Relaxed point defects in Sr2Al6O11 (Pnnm)

Each is one defect in a periodic cell, named by the atoms that it adds and removes. Nearby atoms may have rearranged, and its site needn't be the most stable one. Unless it was free, the lattice is the bulk crystal's, which may come from another functional.

One interstitial Zn atom (Al48O88Sr16Zn, charge +1, atomic moments summing to 0.7 μB), loosely relaxed in r2SCAN:
153
Lattice="-4.8827 0 8.404 4.8827 0 8.404 0 21.9361 0" pbc="T T T"
O -0.755 1.047 1.365
O 0.73 20.877 1.369
Al -0.586 15.674 1.728
Al 0.583 6.258 1.774
O -0.139 4.711 2.17
O 0.114 17.215 2.215
O -0.074 7.625 2.599
Al 0.049 9.367 2.683
Al -0.042 12.616 2.7
O 0.009 14.353 2.682
Al -0.014 21.924 2.797
O 1.561 1.075 2.858
O -1.597 20.886 2.867
O -2.101 4.282 4.136
Sr -2.257 7.66 4.127
Al 2.427 -0.001 4.196
O -0.853 0.98 4.193
Sr 0.536 3.012 4.156
O -0.831 9.762 4.194
Al -2.441 10.992 4.201
Al 2.442 10.993 4.202
O 0.85 12.196 4.201
Sr 2.251 14.373 4.205
O 2.135 17.477 4.201
Sr -0.58 18.886 4.205
O 0.822 20.958 4.193
O 1.546 1.067 5.514
O -1.59 20.893 5.536
Al -0.018 0 5.599
O -3.163 9.905 5.572
O 1.718 9.91 5.571
O -1.702 12.04 5.573
O 3.177 12.047 5.572
O 0.009 7.612 5.72
Al 0.048 9.358 5.702
Al -0.038 12.61 5.705
O 0.019 14.346 5.736
Al -1.805 4.677 5.793
Al -3.028 17.247 5.926
Al 1.852 17.242 5.924
Al 3.009 4.652 5.961
O -0.087 4.732 6.136
O -2.586 6.197 6.214
O 0.112 17.21 6.182
O 2.325 6.202 6.412
O -2.326 15.707 6.41
O 2.558 15.707 6.414
Al 0.588 6.281 6.672
Al -0.587 15.672 6.674
Al -2.414 1.64 6.91
Al 2.457 1.576 6.887
O -2.451 3.424 6.877
O -2.428 18.57 6.88
O 2.439 18.563 6.884
Al -2.49 20.305 6.9
Al 2.381 20.296 6.898
O -0.747 1.093 7.036
O 2.472 3.328 6.953
Al -2.437 10.994 7.001
Al 2.446 10.992 7.003
O 0.72 20.882 7.027
O -0.86 9.925 7.073
O 4.023 9.946 7.079
O -4.012 12.042 7.068
O 0.868 12.028 7.07
O 1.587 1.183 8.403
O -3.317 1.281 8.403
Sr 4.731 3.245 8.404
Sr 0.358 3.377 8.403
Zn -2.35 4.827 8.404
O -4.363 6.401 8.404
O 0.34 6.509 8.403
Sr -1.821 8.016 8.404
Sr 3.083 7.973 8.405
O -3.273 10.001 8.403
O 1.617 9.988 8.403
Al -4.877 11.005 8.403
Al 0.009 10.987 8.403
O -1.6 11.969 8.403
O 3.277 11.981 8.403
Sr -3.014 14.031 8.402
Sr 1.857 14.028 8.403
O -0.31 15.467 8.403
O 4.582 15.464 8.404
Sr -0.204 18.524 8.403
Sr 4.668 18.519 8.403
O -1.607 20.733 8.403
O 3.274 20.706 8.403
Al -0.023 21.93 8.404
Al 4.856 21.9 8.404
O -0.86 9.925 9.734
O 4.023 9.946 9.728
O -4.012 12.042 9.739
O 0.868 12.028 9.736
O -0.747 1.093 9.772
Al -2.437 10.994 9.805
Al 2.446 10.992 9.804
O 0.72 20.882 9.781
Al -2.415 1.64 9.897
Al 2.457 1.576 9.92
O 2.472 3.328 9.854
O -2.452 3.424 9.931
O -2.429 18.57 9.926
O 2.439 18.563 9.923
Al -2.49 20.305 9.906
Al 2.381 20.296 9.908
Al 0.588 6.281 10.134
Al -0.588 15.672 10.132
O 2.325 6.202 10.394
O -2.327 15.707 10.396
O 2.557 15.707 10.392
O -2.587 6.197 10.594
O 0.11 17.211 10.624
O -0.088 4.732 10.669
Al 3.009 4.652 10.847
Al -3.028 17.247 10.88
Al 1.85 17.242 10.883
Al -1.805 4.677 11.015
O 0.008 7.612 11.085
Al 0.047 9.358 11.104
Al -0.038 12.61 11.102
O 0.017 14.346 11.072
Al -0.018 -0.001 11.208
O -3.164 9.905 11.234
O 1.718 9.91 11.236
O -1.702 12.04 11.234
O 3.177 12.047 11.235
O 1.546 1.067 11.293
O -1.59 20.893 11.271
Al 2.427 -0.001 12.611
O -0.853 0.98 12.614
O -0.831 9.762 12.613
O 0.85 12.196 12.606
Sr 2.25 14.373 12.602
O 2.135 17.476 12.606
Sr -0.579 18.886 12.602
O 0.822 20.958 12.614
Sr 0.536 3.012 12.651
O -2.1 4.281 12.672
Sr -2.257 7.661 12.68
O 1.561 1.076 13.949
O -1.597 20.885 13.94
Al -0.014 21.924 14.01
Al 0.049 9.367 14.124
Al -0.041 12.616 14.107
O 0.011 14.353 14.125
O -0.072 7.625 14.207
O -0.138 4.71 14.637
O 0.115 17.216 14.592
Al 0.583 6.258 15.034
Al -0.585 15.674 15.079
O -0.755 1.047 15.442
O 0.73 20.877 15.438

One interstitial C atom (Al48CO88Sr16, charge +2), loosely relaxed in r2SCAN:
153
Lattice="-4.8827 0 8.404 4.8827 0 8.404 0 21.9361 0" pbc="T T T"
O -0.314 9.472 1.152
O -0.731 1.08 1.367
O 0.716 20.867 1.368
Al -0.596 15.644 1.686
Al 0.602 6.249 1.753
O 0.109 17.166 2.182
O -0.076 4.701 2.27
O -0.038 14.287 2.641
Al -0.025 12.562 2.688
Al -0.003 0.01 2.796
O 1.572 1.065 2.873
Al 0.186 9.168 2.901
O -1.578 20.895 2.87
O 0.167 7.449 2.994
Al 2.436 0.004 4.197
O -0.84 0.995 4.2
Sr 0.586 3.011 4.242
O -2.167 4.594 4.24
O -0.856 9.689 4.222
O 0.871 12.194 4.193
Sr 2.229 14.501 4.19
O 2.142 17.388 4.186
Sr -0.614 18.934 4.189
O 0.827 20.951 4.197
Sr -2.23 7.414 4.305
Al 2.453 10.987 4.268
O 1.573 1.046 5.534
O -1.669 12.073 5.497
O -1.577 20.891 5.523
Al -0.004 0.004 5.602
O 1.676 9.896 5.607
O -3.197 9.969 5.569
O 3.179 12.038 5.625
Al -0.002 12.64 5.678
O 0.056 14.364 5.738
Al 0.013 9.315 5.764
Al 3.014 4.663 5.886
Al -3.015 17.253 5.919
Al 1.865 17.265 5.925
Al -1.913 4.67 5.982
O -0.141 7.607 5.958
O -0.176 4.702 6.242
O 0.133 17.213 6.21
O 2.295 6.225 6.336
O -2.316 15.698 6.42
O 2.566 15.718 6.428
O -2.608 6.206 6.541
Al 0.579 6.2 6.684
Al -0.574 15.69 6.68
O 2.391 3.369 6.842
O -2.392 18.58 6.827
Al -2.418 1.6 6.9
Al 2.479 1.626 6.898
O -2.537 3.335 6.859
Al -2.388 11.082 6.859
O 2.474 18.588 6.852
Al -2.491 20.321 6.885
Al 2.398 20.331 6.89
O -0.738 1.076 7.035
Al 2.394 10.956 7.014
O -3.992 12.061 7.04
O 0.724 20.867 7.033
O -0.919 9.968 7.079
O 4.005 9.983 7.086
O 0.833 12.02 7.081
Sr 2.851 7.747 8.291
O -3.455 9.811 8.298
Sr 1.868 14.131 8.326
Al -0.002 0.001 8.4
Al 4.877 0.007 8.399
O -3.294 1.191 8.405
O 1.602 1.229 8.41
Sr 0.167 3.315 8.434
Sr -4.701 3.358 8.418
O 0.456 6.452 8.434
Sr -1.656 7.769 8.366
Al -0.064 10.988 8.392
O -1.73 11.897 8.401
Sr -2.956 14.157 8.387
O 4.582 15.333 8.378
O -0.338 15.36 8.4
Sr -0.183 18.628 8.383
Sr 4.693 18.613 8.403
O -1.61 20.72 8.395
O 3.278 20.734 8.397
O -4.791 6.384 8.455
O 1.582 10.006 8.453
O 3.227 11.921 8.491
C -4.002 8.944 9.106
O -4.031 11.927 9.704
O 0.749 12.116 9.708
O -0.729 1.056 9.769
O -0.913 9.956 9.752
Al 2.226 11.1 9.817
O 0.725 20.859 9.765
Al -2.399 1.6 9.9
Al 2.489 1.636 9.917
O -2.405 3.34 9.872
Al -2.372 11.099 9.948
O -2.451 18.575 9.918
O 2.495 18.588 9.943
Al -2.497 20.32 9.902
Al 2.399 20.33 9.905
O 2.437 3.383 9.972
Al -0.589 15.711 10.114
Al 0.647 6.222 10.174
O -2.518 6.196 10.269
O 2.54 15.696 10.317
O 2.385 6.266 10.441
O -2.336 15.706 10.354
O -0.1 4.722 10.647
O 0.128 17.239 10.56
Al -1.851 4.657 10.832
Al 1.866 17.253 10.84
Al 3.069 4.693 10.915
Al -3.043 17.252 10.857
O -0.007 7.6 11.035
Al 0.026 9.332 11.099
Al -0.051 12.705 11.133
O -0.003 14.421 11.126
O 1.696 9.928 11.178
O 3.236 11.872 11.154
Al -0.002 21.933 11.197
O 1.572 1.052 11.272
O -3.139 9.971 11.28
O -1.703 12.118 11.294
O -1.584 20.882 11.269
Sr -2.131 7.393 12.55
Al 2.436 0.001 12.6
O -0.836 0.986 12.598
Sr 0.614 3.007 12.624
O -2.172 4.534 12.56
O -0.841 9.759 12.611
Al 2.449 10.948 12.566
O 0.878 12.22 12.574
Sr 2.231 14.519 12.586
O 2.152 17.346 12.582
Sr -0.609 18.931 12.597
O 0.828 20.938 12.596
O 1.57 1.031 13.93
O -1.579 20.888 13.924
Al -0.006 21.933 14.002
Al 0.024 9.352 14.121
Al -0.036 12.636 14.06
O -0.001 14.358 14.092
O -0.003 7.624 14.212
O -0.141 4.741 14.553
O 0.138 17.208 14.612
Al -0.575 15.681 15.072
Al 0.528 6.243 15.152
O -0.735 1.075 15.431
O 0.718 20.853 15.435
Al -0.057 11.163 16.695

One interstitial C atom (Al48CO88Sr16, charge +4), loosely relaxed in r2SCAN:
153
Lattice="-4.8827 0 8.404 4.8827 0 8.404 0 21.9361 0" pbc="T T T"
O -0.595 9.631 1.101
O -0.725 1.074 1.368
O 0.712 20.841 1.372
Al 0.595 6.279 1.68
Al -0.623 15.464 1.671
O 0.232 16.94 1.862
O -0.145 4.769 2.132
O -1.568 11.769 2.708
Al -0.004 0.005 2.803
O 0.143 7.57 2.791
Al 0.093 9.273 2.794
O 1.627 10.093 2.806
O 1.57 1.034 2.873
Al -0.008 12.575 2.851
O -0.264 14.281 2.9
O -1.579 20.917 2.884
Al 2.435 0.012 4.2
O -0.835 0.999 4.212
Sr 0.612 2.993 4.2
O -2.156 4.587 4.211
O -0.878 9.699 4.217
O 2.125 17.241 4.189
Sr -0.667 18.988 4.244
O 0.826 20.938 4.206
Sr -2.192 7.326 4.261
Al 2.466 10.932 4.253
O 0.934 12.21 4.295
Sr 2.236 14.543 4.277
O 1.569 1.042 5.535
O -1.67 12.094 5.496
O -1.585 20.894 5.535
Al -0.003 0.002 5.608
O 1.682 9.867 5.623
Al -0.005 9.291 5.748
Al -0.017 12.658 5.731
Al 3.02 4.667 5.932
O -0.107 7.579 5.855
O 0.177 14.357 5.914
Al 1.916 17.276 5.949
Al -1.883 4.633 5.958
Al -3.013 17.179 5.967
O -0.143 4.674 6.185
O 0.176 17.295 6.182
O 2.298 6.234 6.385
O -2.229 15.634 6.368
O -2.545 6.182 6.524
O 2.546 15.735 6.603
Al -0.502 15.781 6.643
Al 0.557 6.183 6.66
O -2.403 18.558 6.799
O 2.601 18.604 6.788
Al -2.403 1.582 6.9
Al 2.484 1.612 6.896
O -2.507 3.319 6.866
O 2.396 3.354 6.852
Al -2.439 11.124 6.892
Al -2.501 20.306 6.887
Al 2.41 20.341 6.886
O -0.729 1.052 7.042
Al 2.304 10.984 7.013
O -3.992 12.294 7.048
O 0.725 20.835 7.035
O -0.97 9.943 7.069
O 0.791 11.985 7.108
O -3.281 1.164 8.403
O 1.604 1.197 8.403
Sr -4.706 3.273 8.404
Sr 0.168 3.284 8.403
O 0.376 6.45 8.403
O -4.617 6.768 8.403
Sr 2.746 7.614 8.402
Sr -1.758 7.729 8.402
C -4.791 9.724 8.402
O -3.528 9.918 8.403
O 1.628 9.959 8.402
Al -0.086 10.92 8.402
O -1.724 11.916 8.402
O 3.194 11.955 8.402
Al 4.737 12.723 8.402
Sr 1.625 14.126 8.403
Sr -2.539 14.291 8.402
O 4.533 14.555 8.402
O -0.359 15.566 8.402
Sr -0.187 18.649 8.402
Sr 4.71 18.658 8.402
O -1.622 20.689 8.403
O 3.27 20.743 8.403
Al 0.007 21.923 8.403
Al 4.88 21.932 8.403
O -0.97 9.942 9.735
O 0.792 11.984 9.695
O -0.728 1.051 9.764
Al 2.304 10.984 9.79
O -3.992 12.294 9.756
O 0.725 20.835 9.771
Al -2.402 1.582 9.906
Al 2.485 1.613 9.91
O -2.502 3.319 9.935
Al -2.439 11.124 9.912
Al -2.501 20.307 9.918
Al 2.411 20.341 9.92
O 2.4 3.355 9.951
O -2.4 18.558 10.007
O 2.605 18.605 10.021
Al 0.558 6.183 10.146
O 2.547 15.735 10.201
Al -0.5 15.781 10.16
O -2.543 6.181 10.279
O 2.3 6.233 10.42
O -2.226 15.635 10.437
O -0.141 4.674 10.622
O 0.179 17.295 10.621
Al -1.881 4.632 10.847
Al -3.012 17.179 10.837
Al 3.021 4.667 10.873
O 0.181 14.356 10.888
Al 1.917 17.276 10.856
O -0.104 7.579 10.953
Al -0.005 9.291 11.056
Al -0.016 12.658 11.072
Al -0.002 0.003 11.199
O 1.682 9.867 11.18
O 1.569 1.044 11.271
O -1.669 12.095 11.308
O -1.585 20.895 11.27
Sr -2.191 7.326 12.542
O 0.934 12.21 12.509
Sr 2.237 14.544 12.528
Al 2.435 0.012 12.606
O -0.836 1 12.595
Sr 0.612 2.993 12.61
O -2.156 4.587 12.593
O -0.878 9.699 12.587
Al 2.466 10.932 12.551
O 2.126 17.241 12.616
Sr -0.667 18.989 12.557
O 0.826 20.937 12.598
O 1.57 1.031 13.933
O -0.265 14.281 13.904
O -1.579 20.915 13.921
Al -0.005 0.004 14.002
O 0.14 7.57 14.015
Al 0.093 9.273 14.011
O 1.627 10.092 13.998
Al -0.009 12.576 13.952
O -1.568 11.77 14.095
O -0.147 4.77 14.675
O 0.23 16.941 14.939
Al 0.594 6.279 15.126
Al -0.624 15.464 15.132
O -0.725 1.074 15.437
O 0.711 20.842 15.434
O -0.596 9.63 15.703

One interstitial C atom (Al48CO88Sr16, atomic moments summing to 1.1 μB), loosely relaxed in r2SCAN:
153
Lattice="-4.8827 0 8.404 4.8827 0 8.404 0 21.9361 0" pbc="T T T"
O -0.731 1.057 1.372
O 0.731 20.86 1.369
Al 0.586 6.258 1.687
Al -0.596 15.674 1.72
O 0.108 17.209 2.207
O -0.054 4.723 2.342
O -0.012 7.57 2.707
Al 0.026 9.314 2.664
Al -0.077 12.607 2.695
O -0.002 14.345 2.665
Al 0.003 0.003 2.798
O 1.582 1.052 2.868
O -1.571 20.876 2.875
Al -2.437 0.003 4.2
O -0.829 0.981 4.202
Sr 0.584 3.047 4.222
O -2.147 4.454 4.242
O -0.869 9.725 4.194
Al 2.41 10.976 4.216
O 0.815 12.204 4.194
Sr 2.217 14.39 4.201
O 2.126 17.449 4.204
Sr -0.59 18.911 4.201
O 0.839 20.949 4.202
Sr -2.232 7.526 4.276
O 1.584 1.051 5.537
O -1.571 20.876 5.531
Al 0.004 0.002 5.604
O -3.21 9.945 5.579
O 1.668 9.927 5.571
O -1.732 12.064 5.551
O 3.132 12.061 5.572
Al 0.015 9.343 5.708
Al -0.062 12.623 5.69
O -0.006 14.359 5.716
Al 3.081 4.683 5.86
O -0.048 7.61 5.884
Al -3.038 17.25 5.924
Al 1.85 17.252 5.933
Al -1.868 4.677 5.961
O -0.115 4.716 6.169
O 0.112 17.21 6.211
O 2.367 6.238 6.289
O -2.342 15.706 6.414
O 2.544 15.708 6.424
O -2.553 6.213 6.489
Al 0.663 6.21 6.65
Al -0.604 15.677 6.678
Al -2.401 1.619 6.907
Al 2.496 1.646 6.895
O -2.432 3.352 6.915
O 2.471 3.387 6.851
Al -2.451 11.024 6.935
O -2.433 18.568 6.871
O 2.451 18.576 6.876
Al -2.484 20.311 6.897
Al 2.404 20.319 6.896
O -0.731 1.058 7.031
Al 2.38 10.986 6.994
O 0.736 20.871 7.036
O -0.911 9.952 7.06
O 3.977 9.984 7.058
O -4.045 12.035 7.084
O 0.811 12.046 7.076
Al -4.876 0.01 8.402
Al 0.007 0.011 8.402
O -3.289 1.193 8.402
O 1.604 1.246 8.402
Sr -4.7 3.445 8.404
Sr 0.189 3.402 8.404
O -4.823 6.072 8.403
O 0.489 6.291 8.402
Sr -1.452 7.813 8.393
Sr 3.115 7.917 8.392
O -3.38 9.965 8.409
O 1.561 9.998 8.401
Al -0.047 10.991 8.402
Al 4.772 11.078 8.403
O -1.699 11.927 8.402
O 3.201 12.002 8.402
Sr -3.029 14.059 8.404
Sr 1.838 14.05 8.404
O -0.346 15.405 8.402
O 4.57 15.436 8.401
Sr -0.179 18.587 8.402
Sr 4.698 18.576 8.401
O -1.597 20.711 8.402
O 3.287 20.719 8.402
C -3.829 8.632 8.459
O -0.911 9.949 9.741
O 3.971 9.986 9.75
O -4.046 12.038 9.721
O 0.81 12.045 9.728
O -0.731 1.056 9.774
Al 2.379 10.985 9.812
O 0.737 20.87 9.768
Al -2.399 1.618 9.896
Al 2.497 1.646 9.91
O -2.421 3.352 9.878
Al -2.45 11.024 9.868
O -2.43 18.568 9.934
O 2.454 18.576 9.93
Al -2.484 20.311 9.907
Al 2.404 20.319 9.908
O 2.477 3.387 9.952
Al -0.602 15.677 10.127
Al 0.666 6.211 10.154
O -2.547 6.209 10.312
O -2.34 15.706 10.392
O 2.546 15.707 10.38
O 2.373 6.24 10.505
O -0.109 4.716 10.639
O 0.114 17.211 10.594
Al -1.863 4.674 10.84
Al 3.088 4.686 10.938
O -0.039 7.607 10.931
Al -3.037 17.25 10.88
Al 1.851 17.252 10.871
Al 0.016 9.341 11.092
Al -0.061 12.623 11.115
O -0.003 14.359 11.088
Al 0.004 0.002 11.2
O -3.209 9.949 11.226
O 1.666 9.929 11.233
O 3.131 12.065 11.233
O 1.584 1.051 11.266
O -1.731 12.066 11.252
O -1.572 20.877 11.273
Sr -2.238 7.527 12.519
Al -2.437 0.004 12.604
O -0.829 0.981 12.603
Sr 0.587 3.047 12.583
O -2.148 4.444 12.556
O -0.871 9.725 12.606
Al 2.414 10.973 12.587
O 0.815 12.202 12.613
Sr 2.219 14.389 12.602
O 2.128 17.448 12.6
Sr -0.591 18.911 12.601
O 0.839 20.948 12.601
O 1.582 1.049 13.936
O -1.571 20.876 13.929
Al 0.003 0.002 14.006
O -0.022 7.581 14.133
Al 0.019 9.323 14.131
Al -0.077 12.607 14.111
O -0.003 14.344 14.141
O -0.061 4.723 14.458
O 0.107 17.209 14.594
Al 0.58 6.251 15.119
Al -0.598 15.675 15.083
O -0.732 1.058 15.432
O 0.73 20.86 15.435

One interstitial C atom (Al48CO88Sr16, charge -2), loosely relaxed in r2SCAN:
153
Lattice="-4.8827 0 8.404 4.8827 0 8.404 0 21.9361 0" pbc="T T T"
Al -0.001 0.01 0.001
O -0.768 0.997 1.385
O 0.719 20.826 1.368
Al -0.597 15.668 1.731
Al 0.561 6.184 1.899
O 0.112 17.205 2.207
O -0.121 4.656 2.496
Al 0.065 9.34 2.722
Al -0.04 12.613 2.709
O -0.008 14.361 2.703
O 0.025 7.611 2.802
Al -0.013 21.91 2.798
O 1.567 1.013 2.866
O -1.58 20.822 2.885
O -0.842 0.929 4.205
O -2.183 4.221 4.236
Sr -2.246 7.595 4.249
O -0.83 9.788 4.226
Al -2.429 10.972 4.214
O 0.85 12.222 4.211
Sr 2.274 14.333 4.2
O 2.129 17.455 4.194
Sr -0.579 18.89 4.205
O 0.832 20.914 4.205
Al 2.432 21.916 4.202
Sr 0.509 3.027 4.274
O -1.579 20.833 5.529
O 1.577 1.01 5.555
O -3.166 9.94 5.594
O 1.709 9.935 5.576
O -1.708 12.084 5.571
O 3.174 12.072 5.576
Al -0.009 21.908 5.608
Al 0.046 9.36 5.74
Al -0.032 12.611 5.718
O 0.024 14.355 5.739
O -0.05 7.639 5.849
Al -1.904 4.642 5.912
Al 3.065 4.653 5.858
Al -3.023 17.233 5.931
Al 1.854 17.236 5.92
O -0.15 4.701 6.157
O 2.291 6.195 6.222
O 0.117 17.208 6.188
O -2.542 6.22 6.264
O -2.316 15.699 6.42
O 2.561 15.701 6.405
Al 0.586 6.23 6.642
Al -0.578 15.671 6.688
Al -2.427 1.61 6.912
Al 2.488 1.64 6.908
O -2.431 3.336 6.93
O 2.474 3.373 6.898
O -2.427 18.546 6.888
O 2.453 18.55 6.875
Al -2.49 20.29 6.901
Al 2.393 20.296 6.898
O -0.759 1.018 7.024
O 4.039 9.941 7.044
Al -2.427 11.014 7.016
Al 2.462 10.964 7.01
O 0.722 20.834 7.04
O -0.85 9.999 7.083
O -4.004 12.075 7.08
O 0.897 12.065 7.08
O -4.282 7.624 8
Al -0.004 0.003 8.403
O -3.309 1.163 8.404
O 1.576 1.213 8.401
Sr 0.165 3.467 8.412
Sr -4.657 3.645 8.367
C -4.681 6.169 8.448
O 0.378 6.294 8.391
Sr -1.929 7.882 8.42
O 1.617 10.021 8.414
O -3.222 10.093 8.422
Al -4.857 10.969 8.404
Al 0.017 11.016 8.412
O 3.304 11.967 8.408
O -1.572 12.059 8.404
Sr -3.031 14.02 8.396
Sr 1.885 14 8.395
O 4.558 15.444 8.408
O -0.282 15.474 8.411
Sr -0.18 18.562 8.409
Sr 4.694 18.572 8.403
O -1.604 20.684 8.404
O 3.272 20.684 8.404
Sr 3.123 7.857 8.466
O -4.007 12.092 9.738
O 0.902 12.082 9.739
O -0.762 1.019 9.781
O 4.047 9.949 9.763
O -0.85 10.037 9.751
Al -2.426 11.035 9.809
Al 2.46 10.973 9.809
O 0.72 20.838 9.767
Al -2.429 1.619 9.896
Al 2.477 1.633 9.901
O -2.422 3.346 9.874
O 2.415 3.364 9.927
O -2.436 18.546 9.916
O 2.433 18.549 9.918
Al -2.492 20.291 9.905
Al 2.391 20.296 9.909
Al 0.572 6.241 10.145
Al -0.583 15.671 10.134
O -2.325 15.696 10.388
O 2.548 15.703 10.398
O -0.147 4.713 10.649
O -2.575 6.197 10.636
O 2.27 6.198 10.587
O 0.107 17.211 10.634
Al -1.886 4.623 10.925
O -0.095 7.659 10.879
Al -3.031 17.232 10.874
Al 1.847 17.238 10.888
Al 3.008 4.638 10.961
Al 0.04 9.367 11.08
Al -0.03 12.617 11.103
O 0.015 14.362 11.097
O 1.712 9.928 11.243
O -3.167 9.964 11.236
O 3.178 12.059 11.247
Al -0.01 21.91 11.2
O 1.576 1.002 11.257
O -1.71 12.106 11.255
O -1.581 20.834 11.278
O -0.841 0.929 12.602
Sr 0.5 3.036 12.562
O -2.146 4.173 12.595
Sr -2.22 7.619 12.586
O -0.824 9.801 12.6
Al -2.417 10.981 12.613
O 0.854 12.217 12.607
Sr 2.275 14.334 12.611
O 2.138 17.455 12.611
Sr -0.587 18.892 12.613
O 0.831 20.908 12.603
Al 2.431 21.91 12.605
O 0.037 7.561 13.812
O 1.569 1.006 13.943
O -1.582 20.83 13.924
Al -0.012 21.907 14.007
Al 0.071 9.281 14.111
Al -0.036 12.6 14.111
O 0.017 14.35 14.132
O -0.069 4.732 14.313
O 0.122 17.201 14.602
Al 0.579 6.307 14.992
Al -0.587 15.665 15.084
O -0.76 0.996 15.421
O 0.72 20.822 15.441

One interstitial C atom (Al48CO88Sr16, charge -1, atomic moments summing to 0.5 μB), loosely relaxed in r2SCAN:
153
Lattice="-4.8827 0 8.404 4.8827 0 8.404 0 21.9361 0" pbc="T T T"
O -0.758 1.027 1.381
O 0.721 20.842 1.37
Al -0.593 15.666 1.728
Al 0.518 6.187 1.961
O 0.115 17.204 2.205
O -0.152 4.642 2.465
Al 0.06 9.346 2.724
Al -0.035 12.613 2.707
O -0.005 14.356 2.701
O -0.005 7.61 2.825
Al -0.012 21.914 2.8
O 1.567 1.025 2.872
O -1.581 20.84 2.879
O -0.843 0.94 4.207
O -2.199 4.259 4.247
O -0.829 9.785 4.226
Al -2.429 10.976 4.209
O 0.855 12.212 4.208
Sr 2.27 14.352 4.198
O 2.132 17.454 4.196
Sr -0.58 18.886 4.202
O 0.832 20.923 4.207
Al 2.434 21.916 4.204
Sr 0.514 3.004 4.261
Sr -2.236 7.605 4.268
O -1.582 20.846 5.532
O 1.575 1.022 5.551
O -3.163 9.929 5.586
O 1.719 9.92 5.572
O 3.185 12.05 5.575
O -1.702 12.074 5.569
Al -0.008 21.908 5.609
Al 0.053 9.362 5.733
Al -0.028 12.613 5.713
O 0.03 14.353 5.738
O -0.04 7.634 5.834
Al -1.887 4.636 5.927
Al 3.046 4.653 5.859
Al -3.022 17.233 5.932
Al 1.856 17.237 5.922
O -0.135 4.71 6.164
O 0.119 17.21 6.19
O -2.551 6.199 6.318
O 2.318 6.208 6.277
O -2.314 15.698 6.42
O 2.563 15.7 6.407
Al 0.597 6.239 6.65
Al -0.574 15.671 6.685
Al -2.419 1.605 6.91
Al 2.487 1.632 6.907
O -2.428 3.338 6.946
O 2.481 3.372 6.903
O -2.428 18.55 6.888
O 2.457 18.553 6.876
Al -2.49 20.291 6.903
Al 2.393 20.295 6.9
O -0.751 1.031 7.028
Al -2.426 11.013 7.009
Al 2.466 10.966 7.001
O 0.723 20.841 7.04
O 4.037 9.901 7.055
O -0.847 9.984 7.081
O -4.01 12.055 7.073
O 0.898 12.051 7.073
O -4.242 7.534 8.071
Al 4.878 0.003 8.406
O -3.31 1.18 8.404
O 1.578 1.213 8.4
Sr 0.166 3.423 8.406
Sr -4.665 3.525 8.363
O 0.393 6.366 8.394
Sr -1.836 7.96 8.428
O 1.618 10.005 8.41
O -3.223 10.075 8.414
Al -4.856 10.965 8.401
Al 0.018 11.021 8.406
O 3.302 11.95 8.401
O -1.575 12.043 8.399
Sr -3.025 14.025 8.394
Sr 1.887 14.012 8.393
O 4.56 15.429 8.407
O -0.283 15.462 8.409
Sr -0.187 18.552 8.409
Sr 4.692 18.56 8.404
O -1.605 20.696 8.406
O 3.274 20.697 8.406
Al -0.007 21.932 8.405
C -4.664 6.225 8.459
Sr 3.022 7.93 8.469
O -0.848 10.019 9.74
O -4.011 12.071 9.737
O 0.902 12.066 9.736
O -0.755 1.039 9.78
O 4.041 9.922 9.752
Al -2.427 11.031 9.804
Al 2.463 10.979 9.809
O 0.722 20.846 9.77
Al -2.426 1.614 9.9
Al 2.472 1.624 9.904
O -2.454 3.348 9.879
O 2.389 3.36 9.931
O -2.436 18.552 9.919
O 2.44 18.553 9.923
Al -2.492 20.293 9.908
Al 2.391 20.295 9.909
Al 0.575 6.244 10.142
Al -0.579 15.67 10.131
O -2.322 15.696 10.386
O 2.552 15.701 10.394
O -0.159 4.723 10.631
O -2.61 6.192 10.558
O 2.286 6.201 10.553
O 0.109 17.211 10.629
Al -1.896 4.633 10.904
O -0.106 7.652 10.887
Al -3.029 17.233 10.874
Al 1.849 17.237 10.885
Al 2.978 4.626 10.967
Al 0.043 9.368 11.078
Al -0.028 12.618 11.099
O 0.018 14.358 11.093
O -3.163 9.942 11.232
O 1.718 9.911 11.237
O 3.186 12.044 11.239
O -1.704 12.087 11.246
Al -0.011 21.91 11.202
O 1.572 1.011 11.263
O -1.583 20.847 11.278
O -0.842 0.941 12.605
Sr 0.503 3.018 12.559
O -2.174 4.245 12.587
Sr -2.216 7.618 12.58
O -0.826 9.788 12.592
Al -2.421 10.983 12.607
O 0.859 12.206 12.601
Sr 2.27 14.353 12.608
O 2.14 17.452 12.61
Sr -0.586 18.886 12.614
O 0.83 20.919 12.607
Al 2.432 21.912 12.607
O 0.042 7.569 13.844
O 1.568 1.024 13.939
O -1.581 20.846 13.932
Al -0.009 21.912 14.01
Al 0.067 9.302 14.095
Al -0.031 12.604 14.105
O 0.017 14.348 14.128
O -0.086 4.722 14.339
O 0.123 17.201 14.604
Al 0.573 6.286 14.953
Al -0.584 15.664 15.083
O -0.748 1.024 15.429
O 0.722 20.837 15.441
